Relaxed structures from a DFT study of interstitial H in amorphous In-Zn oxide (In:Zn = 5:1)

They can include metastable forms and reference structures, such as a clean host or a free molecule. Learned potentials proposed many of the starting structures, and made any amorphous part.

A periodic cell (HIn60O102Zn12, charge +1), relaxed in HSE06:
175
Lattice="13.3101 0 0 0 13.3101 0 0 0 13.3101" pbc="T T T"
O 1.905 4.697 0.021
O 12.552 5.461 0.021
O 12.038 12.668 0.137
In 2.409 8.836 0.298
O 4.916 6.971 0.396
In 12.695 10.56 0.375
O 6.66 0.34 0.463
In 5.626 2.222 0.515
In 9.903 2.432 0.519
O 2.842 12.585 0.51
In 8.133 5.029 0.723
O 3.537 2.15 0.779
Zn 11.179 6.739 0.78
O 7.979 8.8 0.835
O 0.331 1.908 0.887
In 5.75 8.846 0.9
O 9.626 11.99 0.944
In 0.019 3.922 1.141
In 3.529 5.511 1.177
O 7.755 3.074 1.309
H 5.974 6.344 1.331
O 1.069 10.028 1.43
In 2.047 0.946 1.492
O 3.92 9.534 1.633
In 9.521 10.094 1.69
O 11.253 3.459 1.933
O 9.493 6.085 1.858
O 2.447 7.272 1.889
In 8.008 13.012 1.851
O 6.711 6.023 1.975
In 2.954 11.326 2.133
In 11.331 12.826 2.094
O 9.861 1.053 2.151
O 11.817 10.82 2.376
O 12.022 6.739 2.61
O 7.689 11.114 2.615
O 5.445 1.952 2.71
In 8.072 7.625 2.724
O 1.26 12.529 2.724
O 0.948 4.745 2.83
O 4.224 4.916 3.02
O 6.075 8.594 2.993
In 0.788 6.835 3.093
O 9.729 8.748 3.182
In 7.514 2.706 3.339
In 10.748 5.016 3.279
O 2.087 1.939 3.457
In 0.297 10.447 3.474
O 4.517 11.916 3.462
O 7.543 0.664 3.719
In 3.921 3.014 3.677
In 3.757 8.372 3.657
O 12.144 0.435 3.785
In 10.892 2.118 3.803
O 2.355 10.076 3.878
In 6.022 5.608 3.963
In 6.296 10.542 4.008
In 5.416 0.329 4.1
O 9.293 3.512 4.134
In 11.256 7.994 4.334
O 13.25 8.52 4.304
In 0.82 0.136 4.508
In 0.848 3.444 4.453
O 12.123 3.758 4.571
O 7.683 6.769 4.623
O 6.318 3.733 4.673
O 2.214 6.998 4.71
O 4.85 6.915 5.03
O 9.681 11.743 5.034
O 10.724 6.056 5.087
O 4.7 9.645 5.196
O 13.12 11.579 5.258
O 4.581 1.758 5.427
In 3.338 11.193 5.425
O 6.36 12.297 5.425
O 10.108 1.125 5.511
O 2.703 3.808 5.463
O 2.517 13.043 5.598
In 8.3 13.268 5.63
Zn 6.303 8.008 5.79
In 11.36 12.665 5.783
O 0.585 1.826 5.877
O 7.22 9.735 5.87
O 10.08 8.475 6.024
In 3.526 5.636 6.103
Zn 9.271 2.968 6.174
Zn 11.818 4.878 6.326
In 8.997 6.539 6.324
In 1.509 8.13 6.27
In 2.661 1.686 6.366
In 9.19 10.311 6.433
In 5.953 2.871 6.643
O 7.72 1.758 6.679
O 1.947 10.126 6.723
Zn 13.222 10.457 6.988
O 8.275 4.642 7.1
O 10.925 3.341 7.221
O 5.116 4.677 7.191
O 12.994 8.289 7.218
In 6.238 11.068 7.209
Zn 12.403 1.921 7.398
O 7.217 7.278 7.43
O 2.863 6.991 7.473
O 11.296 10.711 7.48
O 4.33 11.814 7.535
O 8.172 11.984 7.468
O 11.948 0.061 7.627
O 13.26 5.155 7.588
O 10.531 6.47 7.954
In 10.961 8.591 8.003
O 3.121 1.37 8.268
In 6.541 5.543 8.493
O 9.059 9.467 8.475
Zn 7.753 1.355 8.639
O 5.805 1.758 8.633
In 9.765 4.564 8.647
In 2.537 10.941 8.559
In 13.184 6.805 8.801
In 4.576 0.055 8.993
O 0.213 2.209 8.991
O 0.432 10.883 8.997
Zn 13.016 3.986 9.181
In 7.327 8.42 9.213
O 6.58 10.375 9.243
In 11.942 12.022 9.214
In 3.512 7.532 9.419
O 3.835 9.578 9.364
O 8.702 2.815 9.619
O 1.439 7.877 9.607
In 8.549 11.355 9.553
O 8.327 5.596 9.825
O 5.653 7.177 9.772
O 8.474 0.125 9.906
In 1.854 1.43 9.883
O 12 8.399 9.914
O 2.797 12.498 9.939
O 11.153 3.797 10.002
Zn 4.999 2.741 10.204
O 5.815 4.477 10.18
O 13.207 5.462 10.516
O 10.572 10.962 10.517
In 10.262 1.862 10.633
O 11.54 0.211 10.746
In 0.561 9.343 10.671
O 5.514 12.587 10.693
O 3.21 2.687 10.791
In 4.894 10.562 10.873
O 8.532 8.542 11.001
In 7.63 3.866 11.114
O 3.248 6.379 11.166
Zn 8.646 6.649 11.444
In 10.595 8.851 11.36
In 7.2 0.185 11.718
O 1.286 0.62 11.682
O 6.394 2.211 11.739
In 11.366 4.829 11.769
In 5.185 5.906 11.758
O 0.245 10.976 11.845
O 8.243 11.533 11.761
In 1.268 6.122 11.907
O 3.032 10.157 12.001
In 2.124 12.04 11.954
O 10.469 6.792 12.178
In 10.209 12.331 12.178
O 7.211 5.718 12.341
O 5.912 9.578 12.316
O 9.291 0.979 12.377
In 12.801 1.023 12.436
O 11.535 2.629 12.383
Zn 7.798 9.768 12.374
O 9.332 4.065 12.515
O 0.862 8.072 12.456
Zn 3.099 3.26 12.57
O 4.784 4.284 13.177
O 10.921 9.528 13.288

A periodic cell (HIn60O102Zn12, charge +1), relaxed in r2SCAN:
175
Lattice="13.3101 0 0 0 13.3101 0 0 0 13.3101" pbc="T T T"
O 4.33 7.218 0.014
O 12.496 5.553 0.054
O 11.077 9.221 0.137
O 12.108 12.625 0.117
In 2.622 8.751 0.259
In 12.785 10.464 0.372
O 6.682 0.37 0.473
In 5.743 2.304 0.486
In 9.86 2.5 0.525
O 2.877 12.664 0.533
O 3.446 2.172 0.663
In 8.012 5.174 0.752
Zn 11.185 6.939 0.771
O 8.054 8.794 0.846
O 0.266 1.901 0.937
In 5.831 8.535 0.872
O 9.685 11.938 0.903
In 13.263 3.946 1.081
In 3.506 5.611 1.168
H 3.445 2.888 1.312
O 7.707 3.155 1.319
O 1.202 10.003 1.411
In 1.938 0.891 1.551
O 4.079 9.548 1.609
O 9.526 6.134 1.841
In 9.602 10.069 1.756
In 8.074 13.027 1.835
O 11.218 3.47 1.943
O 6.666 6.254 1.937
O 9.872 1.041 2.119
In 2.999 11.287 2.074
In 11.388 12.817 2.065
O 2.544 7.321 2.152
O 11.863 10.788 2.361
O 5.374 1.96 2.636
O 7.807 11.148 2.648
O 0.998 4.68 2.731
O 12.042 6.774 2.67
In 8.116 7.614 2.788
O 1.259 12.466 2.759
O 4.193 4.857 2.94
O 6.123 8.645 3.021
In 0.8 6.754 3.17
In 10.745 5.065 3.265
O 9.755 8.76 3.3
O 2.159 1.918 3.441
In 7.482 2.762 3.36
In 0.359 10.429 3.465
O 4.516 11.887 3.462
In 3.897 8.465 3.567
O 7.532 0.711 3.698
O 12.156 0.442 3.768
In 10.898 2.137 3.778
In 5.97 5.678 3.828
In 4.02 3.037 3.853
O 2.421 10.029 3.882
In 5.421 0.313 4.041
In 6.366 10.564 3.993
O 9.275 3.54 4.142
In 0.889 3.465 4.424
In 11.32 7.993 4.422
O 0.018 8.539 4.376
In 0.809 0.118 4.54
O 12.147 3.782 4.542
O 6.179 3.768 4.642
O 7.622 6.772 4.684
O 4.722 6.934 4.936
O 1.79 6.479 5.002
O 9.688 11.762 5.008
O 10.725 6.043 5.139
O 4.776 9.659 5.26
O 13.11 11.559 5.261
In 3.355 11.171 5.437
O 6.378 12.302 5.404
O 10.12 1.149 5.5
O 4.625 1.67 5.472
O 2.737 3.712 5.51
In 8.3 13.29 5.613
O 2.485 13.006 5.659
Zn 6.231 8.017 5.778
O 7.268 9.717 5.849
In 11.363 12.679 5.795
O 0.568 1.836 5.866
In 3.456 5.62 6.108
O 10.089 8.466 6.089
Zn 9.289 2.996 6.164
Zn 11.879 4.836 6.294
In 8.983 6.573 6.332
In 1.435 8.076 6.25
In 2.652 1.656 6.393
In 9.2 10.332 6.421
O 7.741 1.797 6.657
In 5.942 2.869 6.67
O 1.932 10.091 6.708
Zn 13.216 10.441 6.976
O 8.291 4.678 7.099
O 10.927 3.344 7.217
O 5.083 4.682 7.185
In 6.233 11.036 7.175
O 12.94 8.319 7.253
Zn 12.406 1.948 7.385
O 2.966 7.122 7.405
O 7.181 7.317 7.429
O 11.277 10.76 7.488
O 4.324 11.796 7.537
O 8.158 12.011 7.473
O 11.959 0.091 7.64
O 13.273 5.071 7.606
O 10.654 6.495 8.08
In 10.939 8.659 8.076
O 3.181 1.411 8.287
In 6.525 5.561 8.466
O 9.025 9.501 8.486
In 2.531 10.947 8.538
Zn 7.796 1.347 8.605
O 5.854 1.727 8.625
In 9.778 4.588 8.654
In 12.986 6.743 8.785
In 4.597 0.034 9.003
O 0.216 2.166 9
O 0.425 10.865 8.981
Zn 13.008 3.934 9.222
In 7.304 8.427 9.249
O 6.536 10.385 9.247
In 11.954 12.034 9.228
In 3.458 7.497 9.369
O 3.728 9.557 9.458
O 8.66 2.851 9.592
In 8.537 11.36 9.561
O 1.349 7.696 9.666
O 8.313 5.655 9.81
O 5.618 7.187 9.78
O 8.545 0.156 9.902
In 1.863 1.363 9.881
O 2.761 12.532 9.922
O 11.127 3.757 10.02
O 11.992 8.433 9.963
O 5.812 4.462 10.143
Zn 5.037 2.715 10.153
O 13.106 5.419 10.534
In 10.223 1.86 10.604
In 0.582 9.314 10.632
O 10.593 10.95 10.571
O 5.524 12.579 10.719
O 11.548 0.232 10.756
O 3.289 2.555 10.801
O 3.192 6.046 10.882
In 4.93 10.513 10.917
O 8.527 8.614 11.023
In 7.628 3.929 11.108
Zn 8.591 6.71 11.442
In 10.595 8.847 11.427
In 7.207 0.201 11.716
O 1.298 0.647 11.738
O 6.411 2.235 11.73
In 5.119 5.947 11.659
In 11.318 4.863 11.792
In 1.274 6.168 11.767
O 0.262 10.954 11.819
O 8.23 11.559 11.761
In 2.131 12.057 11.972
O 10.404 6.792 12.143
O 3.13 10.251 12.082
In 10.23 12.363 12.174
O 7.116 5.829 12.32
O 5.965 9.425 12.306
O 9.284 1.008 12.388
In 12.782 1.05 12.438
O 11.528 2.685 12.427
Zn 3.095 3.473 12.377
O 9.254 4.134 12.546
O 0.978 8.092 12.464
Zn 7.811 9.822 12.453
O 4.773 4.313 13.194
O 1.899 4.746 13.271

A periodic cell (HIn60O102Zn12, charge +1), relaxed in HSE06:
175
Lattice="13.3101 0 0 0 13.3101 0 0 0 13.3101" pbc="T T T"
O 4.36 7.238 0.031
O 12.504 5.468 0.052
O 12.077 12.663 0.131
In 2.605 8.777 0.257
In 12.769 10.538 0.377
O 6.684 0.358 0.465
In 5.76 2.282 0.493
In 9.873 2.482 0.53
O 2.84 12.661 0.529
O 3.48 2.157 0.658
In 7.99 5.132 0.771
Zn 11.152 6.73 0.818
O 8.014 8.788 0.835
O 0.325 1.92 0.876
In 5.804 8.613 0.866
O 9.657 11.974 0.933
In 13.289 3.928 1.122
In 3.553 5.633 1.174
H 3.485 2.87 1.303
O 7.702 3.126 1.331
O 1.178 10.02 1.398
In 1.952 0.899 1.561
O 4.043 9.571 1.605
In 9.547 10.078 1.699
In 8.048 13.028 1.847
O 9.512 6.058 1.867
O 11.238 3.441 1.96
O 6.692 6.197 1.986
O 9.858 1.05 2.136
In 2.982 11.304 2.083
In 11.347 12.813 2.079
O 2.544 7.323 2.158
O 11.873 10.809 2.362
O 5.372 1.955 2.646
O 7.769 11.146 2.644
O 12.045 6.72 2.667
O 0.968 4.685 2.774
In 8.094 7.6 2.77
O 1.273 12.49 2.766
O 4.201 4.864 2.946
O 6.098 8.642 2.997
In 0.805 6.757 3.184
O 9.76 8.728 3.193
In 10.746 5.013 3.298
O 2.175 1.954 3.418
In 7.485 2.748 3.366
In 0.345 10.415 3.457
O 4.515 11.901 3.451
In 3.881 8.462 3.562
O 7.521 0.707 3.705
O 12.152 0.432 3.762
In 10.896 2.111 3.8
In 4.023 3.049 3.846
In 5.976 5.673 3.859
O 2.399 10.037 3.876
In 6.341 10.564 3.992
In 5.412 0.316 4.052
O 9.278 3.504 4.154
O 13.287 8.528 4.344
In 0.889 3.439 4.431
In 11.286 7.98 4.365
In 0.794 0.089 4.552
O 6.198 3.764 4.637
O 12.148 3.751 4.572
O 7.627 6.795 4.691
O 4.729 6.933 4.945
O 1.839 6.547 4.992
O 9.675 11.75 5.032
O 10.71 6.044 5.12
O 4.749 9.66 5.215
O 13.109 11.556 5.256
In 3.344 11.165 5.426
O 6.372 12.305 5.403
O 10.121 1.118 5.512
O 4.629 1.691 5.466
O 2.734 3.724 5.509
O 2.507 13.008 5.617
In 8.294 13.282 5.615
Zn 6.245 8.011 5.777
In 11.351 12.644 5.808
O 0.595 1.811 5.852
O 7.235 9.732 5.862
O 10.09 8.482 6.038
In 3.468 5.625 6.114
Zn 9.289 2.974 6.181
Zn 11.847 4.856 6.313
In 8.981 6.567 6.342
In 1.456 8.082 6.271
In 2.669 1.645 6.373
In 9.182 10.317 6.425
O 7.73 1.785 6.664
In 5.954 2.878 6.664
O 1.944 10.09 6.719
Zn 13.225 10.442 6.99
O 8.267 4.665 7.119
O 10.924 3.343 7.232
O 5.102 4.685 7.184
In 6.242 11.063 7.186
O 12.964 8.308 7.265
Zn 12.413 1.929 7.393
O 2.942 7.081 7.441
O 7.183 7.307 7.441
O 11.29 10.742 7.478
O 4.333 11.796 7.541
O 8.164 12.004 7.468
O 11.979 0.067 7.629
O 13.232 5.138 7.63
O 10.531 6.503 8.006
In 10.944 8.629 8.028
O 3.154 1.378 8.27
In 6.539 5.557 8.48
O 9.043 9.491 8.472
Zn 7.773 1.361 8.627
O 5.826 1.732 8.622
In 2.542 10.935 8.551
In 9.764 4.584 8.656
In 13.085 6.792 8.821
In 4.585 0.036 9
O 0.231 2.211 8.983
O 0.436 10.873 8.995
Zn 12.993 3.971 9.216
In 7.318 8.433 9.232
O 6.565 10.385 9.241
In 11.952 12.028 9.22
In 3.494 7.515 9.376
O 3.777 9.566 9.434
O 8.682 2.835 9.621
In 8.545 11.364 9.552
O 1.398 7.78 9.667
O 8.327 5.624 9.842
O 5.643 7.188 9.785
O 8.495 0.141 9.907
In 1.861 1.393 9.867
O 11.993 8.423 9.942
O 2.776 12.521 9.917
O 11.124 3.791 10.026
Zn 5.036 2.731 10.162
O 5.831 4.47 10.158
O 13.146 5.453 10.547
O 10.577 10.978 10.521
In 10.231 1.865 10.638
O 11.535 0.23 10.747
In 0.576 9.331 10.663
O 5.519 12.584 10.71
O 3.271 2.589 10.789
O 3.221 6.086 10.895
In 4.924 10.537 10.908
O 8.54 8.578 11.002
In 7.638 3.918 11.122
In 10.594 8.86 11.392
Zn 8.623 6.687 11.469
In 7.21 0.187 11.715
O 1.266 0.627 11.676
O 6.42 2.232 11.741
In 5.143 5.953 11.671
In 11.33 4.855 11.787
In 1.319 6.155 11.793
O 0.276 10.966 11.831
O 8.245 11.548 11.761
In 2.137 12.067 11.957
O 3.115 10.254 12.056
O 10.445 6.811 12.192
In 10.225 12.337 12.183
O 7.133 5.811 12.339
O 5.947 9.478 12.307
O 9.289 0.991 12.394
In 12.782 1.043 12.425
O 11.511 2.656 12.407
Zn 3.121 3.472 12.399
Zn 7.806 9.795 12.408
O 0.997 8.072 12.46
O 9.261 4.123 12.569
O 4.79 4.32 13.202
O 1.938 4.77 13.3
O 10.976 9.521 13.309

A periodic cell (HIn60O102Zn12, charge +1), relaxed in r2SCAN:
175
Lattice="13.3101 0 0 0 13.3101 0 0 0 13.3101" pbc="T T T"
O 12.557 5.546 0.027
O 10.99 9.241 0.095
O 12.052 12.617 0.121
In 2.359 8.81 0.164
O 4.945 6.924 0.438
In 12.704 10.461 0.366
O 6.661 0.319 0.457
In 5.622 2.209 0.501
In 9.887 2.458 0.511
O 2.897 12.549 0.539
In 8.11 5.064 0.746
Zn 11.188 6.981 0.726
O 3.522 2.139 0.765
H 5.661 6.439 0.944
O 7.974 8.81 0.873
O 9.646 11.956 0.917
O 0.249 1.798 1.007
In 5.76 8.867 0.981
In 13.279 3.864 1.078
In 3.386 5.327 1.113
O 7.747 3.059 1.276
O 2.089 6.997 1.255
In 2.053 0.912 1.511
O 1.091 9.968 1.452
O 3.832 9.339 1.681
O 9.575 6.136 1.777
In 9.547 10.089 1.752
In 8.041 13.03 1.847
O 11.242 3.468 1.913
O 6.796 6.036 2.037
O 9.872 1.042 2.132
In 2.967 11.242 2.134
In 11.374 12.828 2.076
O 11.813 10.795 2.374
O 12.04 6.823 2.588
O 7.73 11.129 2.624
O 5.435 1.963 2.685
O 0.974 4.73 2.748
In 8.113 7.567 2.734
O 1.253 12.476 2.733
In 0.817 6.855 2.921
O 4.163 4.965 2.987
O 6.061 8.641 3.079
In 10.78 5.074 3.223
In 7.489 2.743 3.33
O 9.719 8.749 3.254
O 4.551 11.873 3.44
O 2.107 1.924 3.47
In 0.319 10.477 3.483
O 7.536 0.685 3.715
In 3.955 3.051 3.707
O 12.143 0.447 3.789
In 10.884 2.149 3.778
In 3.904 8.462 3.817
In 6.01 5.649 3.908
O 2.399 10.088 3.939
In 5.403 0.326 4.076
O 9.274 3.557 4.112
In 6.371 10.581 4.062
O 0.004 8.533 4.315
In 0.841 3.463 4.405
In 11.301 8.015 4.361
In 0.824 0.166 4.498
O 12.117 3.795 4.541
O 2.307 7.078 4.494
O 6.229 3.753 4.654
O 7.687 6.792 4.675
O 9.684 11.76 5.013
O 10.745 6.067 5.068
O 4.898 6.931 5.11
O 13.121 11.591 5.273
O 4.586 1.753 5.43
O 2.696 3.836 5.441
O 4.767 9.724 5.361
O 6.35 12.317 5.449
O 10.099 1.164 5.49
In 3.352 11.247 5.483
O 2.519 13.088 5.591
In 8.296 13.278 5.629
Zn 6.389 8.003 5.823
In 11.364 12.711 5.762
O 0.556 1.867 5.874
O 7.288 9.732 5.885
O 10.102 8.483 6.04
Zn 9.267 2.987 6.149
In 3.533 5.644 6.117
In 1.466 8.174 6.093
Zn 11.823 4.909 6.324
In 9.01 6.524 6.315
In 2.648 1.736 6.355
In 9.24 10.337 6.461
In 5.962 2.874 6.645
O 7.735 1.764 6.675
O 1.927 10.136 6.72
Zn 13.21 10.462 6.989
O 8.228 4.613 7.094
O 10.915 3.364 7.198
O 5.069 4.656 7.223
O 12.981 8.281 7.16
In 6.215 11.024 7.214
Zn 12.39 1.978 7.383
O 2.733 6.991 7.428
O 7.231 7.275 7.47
O 11.284 10.731 7.491
O 4.308 11.816 7.54
O 8.165 11.985 7.483
O 11.908 0.123 7.624
O 13.278 5.133 7.582
O 10.509 6.426 7.909
In 10.973 8.544 8.005
O 3.118 1.375 8.248
In 6.537 5.521 8.477
O 9.078 9.45 8.515
Zn 7.786 1.329 8.622
O 5.839 1.736 8.62
In 9.75 4.557 8.646
In 2.524 10.893 8.583
In 0.036 6.826 8.752
In 4.566 0.058 8.982
O 0.18 2.213 9.004
O 0.4 10.938 8.974
Zn 13.045 4.011 9.221
In 7.331 8.398 9.249
In 11.911 12.062 9.194
O 3.924 9.596 9.327
O 6.592 10.367 9.271
In 3.477 7.57 9.427
O 1.475 8.108 9.476
O 8.692 2.821 9.61
In 8.561 11.338 9.559
O 8.305 5.617 9.825
O 5.594 7.149 9.785
O 8.539 0.128 9.903
In 1.826 1.377 9.857
O 11.988 8.373 9.884
O 2.761 12.509 9.937
O 11.167 3.805 10.002
Zn 5.024 2.693 10.175
O 5.789 4.449 10.157
O 13.248 5.522 10.499
In 10.284 1.882 10.616
In 0.449 9.422 10.62
O 10.615 10.931 10.577
O 3.234 2.632 10.71
O 5.517 12.603 10.692
O 11.566 0.226 10.754
In 4.937 10.562 10.881
In 7.621 3.874 11.123
O 8.492 8.553 11.055
O 3.153 6.557 11.312
In 10.586 8.819 11.361
Zn 8.588 6.649 11.471
In 7.214 0.188 11.71
O 6.388 2.204 11.731
In 5.112 5.874 11.683
O 1.357 0.695 11.765
In 11.356 4.868 11.768
O 8.239 11.531 11.758
O 0.247 11.046 11.862
O 3.054 10.164 11.982
In 2.141 12.061 11.973
In 1.122 6.164 12.118
O 10.428 6.78 12.114
In 10.22 12.352 12.174
O 7.143 5.71 12.338
O 9.301 0.999 12.368
O 11.585 2.671 12.415
O 0.649 8.198 12.373
O 5.904 9.589 12.385
Zn 7.799 9.791 12.437
In 12.814 1.008 12.461
Zn 3.04 3.117 12.486
O 9.323 4.09 12.507
O 4.701 4.269 13.1
O 1.782 4.453 13.213

A periodic cell (HIn60O102Zn12, charge +1), relaxed in HSE06:
175
Lattice="13.3101 0 0 0 13.3101 0 0 0 13.3101" pbc="T T T"
O 12.566 5.475 0.007
O 12.03 12.659 0.128
In 2.327 8.836 0.211
O 4.965 6.957 0.413
In 12.682 10.541 0.374
O 6.667 0.316 0.46
In 5.631 2.187 0.51
In 9.895 2.45 0.517
O 2.857 12.549 0.532
O 3.553 2.103 0.714
In 8.074 5.042 0.758
Zn 11.176 6.763 0.766
O 0.312 1.842 0.931
H 5.679 6.481 0.92
O 7.951 8.822 0.876
O 9.626 11.995 0.946
In 5.742 8.903 0.984
In 0.005 3.875 1.11
In 3.426 5.391 1.116
O 7.728 3.056 1.298
O 2.15 7.052 1.366
O 1.051 9.996 1.447
In 2.071 0.929 1.501
O 3.826 9.38 1.693
In 9.512 10.107 1.715
O 9.55 6.064 1.813
O 11.263 3.453 1.925
In 8.022 13.033 1.862
O 6.787 6.057 2.032
O 9.862 1.062 2.146
In 2.965 11.276 2.144
In 11.338 12.837 2.083
O 11.816 10.828 2.381
O 12.04 6.77 2.593
O 7.719 11.137 2.639
O 5.424 1.956 2.7
In 8.104 7.574 2.72
O 1.269 12.512 2.729
O 0.951 4.742 2.788
O 4.178 4.953 2.976
In 0.814 6.858 2.955
O 6.047 8.655 3.071
O 9.741 8.727 3.171
In 7.492 2.733 3.342
In 10.775 5.028 3.258
O 2.119 1.961 3.444
O 4.564 11.891 3.425
In 0.307 10.475 3.48
O 7.527 0.687 3.725
In 3.957 3.058 3.707
O 12.143 0.444 3.781
In 10.888 2.131 3.793
In 3.884 8.478 3.806
In 6.014 5.652 3.897
O 2.38 10.118 3.929
In 5.396 0.33 4.089
O 9.282 3.527 4.123
In 6.35 10.589 4.059
In 11.278 8.001 4.332
O 13.279 8.53 4.295
In 0.855 3.459 4.42
In 0.824 0.158 4.494
O 2.297 7.121 4.517
O 6.25 3.764 4.647
O 12.128 3.767 4.56
O 7.694 6.797 4.662
O 9.677 11.757 5.044
O 10.741 6.063 5.067
O 4.896 6.922 5.09
O 4.742 9.732 5.327
O 13.128 11.6 5.265
O 4.591 1.77 5.431
O 6.35 12.324 5.449
O 10.103 1.14 5.497
O 2.708 3.847 5.452
In 3.334 11.238 5.486
O 2.55 13.094 5.542
In 8.293 13.276 5.635
Zn 6.395 7.994 5.808
In 11.363 12.689 5.764
O 0.592 1.85 5.859
O 7.261 9.743 5.887
O 10.096 8.486 6.016
In 3.567 5.64 6.132
In 1.474 8.162 6.13
Zn 9.278 2.971 6.164
Zn 11.82 4.9 6.329
In 9.012 6.526 6.314
In 2.665 1.717 6.353
In 9.221 10.327 6.463
In 5.968 2.876 6.637
O 7.73 1.766 6.68
O 1.932 10.129 6.731
Zn 13.214 10.464 6.995
O 8.251 4.626 7.106
O 10.924 3.357 7.213
O 5.107 4.657 7.225
O 12.99 8.279 7.169
In 6.223 11.044 7.215
Zn 12.405 1.948 7.391
O 2.776 6.993 7.424
O 7.24 7.271 7.467
O 11.288 10.716 7.48
O 4.314 11.799 7.548
O 8.161 11.982 7.482
O 11.932 0.09 7.612
O 13.268 5.162 7.586
O 10.5 6.443 7.911
In 10.968 8.555 7.986
O 3.091 1.316 8.242
In 6.565 5.524 8.486
O 9.075 9.45 8.499
Zn 7.758 1.343 8.64
O 5.807 1.723 8.613
In 9.76 4.559 8.647
In 2.525 10.882 8.593
In 13.307 6.832 8.767
In 4.559 0.036 8.992
O 0.206 2.233 8.986
O 0.404 10.923 8.99
Zn 13.031 4.018 9.201
In 7.329 8.408 9.232
In 11.912 12.049 9.193
O 6.588 10.363 9.261
In 3.482 7.555 9.418
O 3.896 9.582 9.369
O 1.466 8.064 9.491
O 8.706 2.811 9.626
In 8.547 11.347 9.559
O 8.33 5.593 9.842
O 5.614 7.146 9.77
O 8.481 0.118 9.912
In 1.833 1.4 9.857
O 11.975 8.388 9.885
O 2.787 12.469 9.949
O 11.158 3.808 10.007
Zn 5.03 2.698 10.181
O 5.823 4.443 10.154
O 13.236 5.519 10.497
O 10.579 10.966 10.522
In 10.274 1.871 10.639
In 0.461 9.39 10.634
O 11.548 0.222 10.743
O 3.233 2.638 10.717
O 5.514 12.59 10.696
In 4.909 10.568 10.899
O 8.498 8.532 11.033
In 7.637 3.862 11.13
O 3.184 6.478 11.239
In 10.575 8.846 11.346
Zn 8.618 6.636 11.479
In 7.208 0.175 11.718
O 1.306 0.645 11.696
O 6.399 2.205 11.746
In 5.138 5.861 11.666
In 11.352 4.851 11.763
O 8.243 11.523 11.764
O 0.255 11.009 11.865
In 1.169 6.136 12.049
O 3.049 10.164 12.021
In 2.129 12.048 11.967
O 10.458 6.799 12.163
In 10.209 12.329 12.182
O 7.159 5.699 12.338
O 9.3 0.986 12.376
In 12.806 1.015 12.443
O 11.554 2.645 12.396
O 0.714 8.138 12.363
O 5.891 9.625 12.4
Zn 7.786 9.77 12.408
Zn 3.071 3.168 12.494
O 9.321 4.088 12.534
O 4.711 4.302 13.112
O 1.823 4.518 13.242
O 10.899 9.529 13.28
